Relaxed point defects in SiSr23O24 (Pm)

Each is one defect in a periodic cell, named by the atoms that it adds and removes. Nearby atoms may have rearranged, and its site needn't be the most stable one. Unless it was free, the lattice is the bulk crystal's, which may come from another functional.

One Sr vacancy (O72Si3Sr68), relaxed in r2SCAN:
143
Lattice="-8.4152 0 5.9374 -6.2287 0 17.8408 0 21.8477 0" pbc="T T T"
O -2.062 3.604 1.512
O -2.062 18.244 1.512
O -2.293 0 1.855
Sr -1.05 5.434 2.945
Sr -1.059 9.095 2.934
Sr -1.059 12.753 2.934
Sr -1.05 16.414 2.945
Sr -1.09 1.721 3.105
Sr -1.09 20.126 3.105
Sr -4.152 0 3.231
O -3.252 2.049 4.321
O -3.252 19.799 4.321
O -3.16 5.437 4.429
O -3.166 9.098 4.414
O -3.166 12.749 4.414
O -3.16 16.41 4.429
O -6.417 0 4.908
Sr -2.081 3.535 5.911
Sr -5.262 5.45 5.911
Sr -2.096 7.254 5.907
Sr -5.268 9.098 5.903
Sr -2.098 10.924 5.905
Sr -5.268 12.75 5.903
Sr -2.096 14.594 5.907
Sr -5.262 16.397 5.911
Sr -2.081 18.312 5.911
Sr -5.072 1.82 5.985
Sr -5.072 20.028 5.985
Si -7.773 0 6.172
O -3.275 0 6.907
O -7.367 1.423 7.086
O -7.367 20.425 7.086
O -4.163 3.584 7.447
O -7.383 5.446 7.362
O -4.207 7.266 7.392
O -7.376 9.101 7.382
O -4.202 10.924 7.391
O -7.376 12.747 7.382
O -4.207 14.582 7.392
O -7.383 16.402 7.362
O -4.163 18.263 7.447
Sr -6.336 3.641 8.876
Sr -3.159 5.431 8.894
Sr -6.309 7.28 8.877
Sr -3.137 9.094 8.879
Sr -6.307 10.924 8.876
Sr -3.137 12.754 8.879
Sr -6.309 14.568 8.877
Sr -3.159 16.416 8.894
Sr -6.336 18.207 8.876
Sr -3.287 1.766 9.153
Sr -3.287 20.082 9.153
O -5.276 2.239 10.332
O -5.276 19.609 10.332
O -8.403 3.552 10.405
O -5.253 5.497 10.359
O -8.404 7.259 10.362
O -5.241 9.105 10.363
O -8.41 10.924 10.36
O -5.241 12.743 10.363
O -8.404 14.589 10.362
O -5.253 16.351 10.359
O -8.403 18.296 10.405
O -9.22 0 11.186
Sr -7.328 5.406 11.841
Sr -7.344 9.09 11.848
Sr -7.344 12.758 11.848
Sr -7.328 16.441 11.841
Sr -7.021 1.673 11.882
Sr -4.177 7.268 11.853
Sr -4.176 10.924 11.853
Sr -4.177 14.58 11.853
Sr -7.021 20.175 11.882
Si -10.034 0 12.639
O -9.474 5.439 13.295
O -6.279 7.253 13.344
O -9.449 9.098 13.331
O -6.278 10.924 13.339
O -9.449 12.75 13.331
O -6.279 14.595 13.344
O -9.474 16.409 13.295
O -9.536 1.392 13.44
O -6.255 3.56 13.359
O -6.255 18.288 13.359
O -9.536 20.456 13.44
O -6.517 0 13.733
Sr -8.434 3.669 14.8
Sr -5.225 5.437 14.839
Sr -8.387 7.278 14.813
Sr -5.215 9.095 14.828
Sr -8.383 10.924 14.82
Sr -5.215 12.753 14.828
Sr -8.387 14.57 14.813
Sr -5.225 16.411 14.839
Sr -8.434 18.178 14.8
Sr -5.303 1.764 14.968
Sr -5.303 20.084 14.968
Sr -8.232 0 15.264
O -7.439 2.136 16.199
O -7.439 19.712 16.199
O -10.502 3.585 16.325
O -7.329 5.465 16.292
O -10.477 7.257 16.311
O -7.32 9.097 16.305
O -10.485 10.924 16.307
O -7.32 12.751 16.305
O -10.477 14.59 16.311
O -7.329 16.383 16.292
O -10.502 18.262 16.325
O -10.678 0 16.899
Sr -6.236 3.549 17.778
Sr -12.562 3.603 17.823
Sr -9.401 5.434 17.787
Sr -6.255 7.259 17.799
Sr -9.419 9.094 17.794
Sr -6.253 10.924 17.799
Sr -9.419 12.753 17.794
Sr -6.255 14.589 17.799
Sr -9.401 16.414 17.787
Sr -12.562 18.245 17.823
Sr -6.236 18.299 17.778
Sr -9.166 1.757 17.976
Sr -9.166 20.091 17.976
Si -11.966 0 18.174
O -11.495 1.393 19.17
O -11.495 20.455 19.17
O -11.519 5.462 19.28
O -8.355 7.256 19.291
O -11.523 9.1 19.283
O -8.355 10.924 19.285
O -11.523 12.748 19.283
O -8.355 14.592 19.291
O -11.519 16.386 19.28
Sr -10.442 3.705 20.794
Sr -10.457 7.288 20.767
Sr -10.459 10.924 20.768
Sr -10.457 14.56 20.767
Sr -10.442 18.143 20.794
O -12.527 3.597 22.273
O -12.557 7.257 22.256
O -12.564 10.924 22.252
O -12.557 14.591 22.256
O -12.527 18.251 22.273
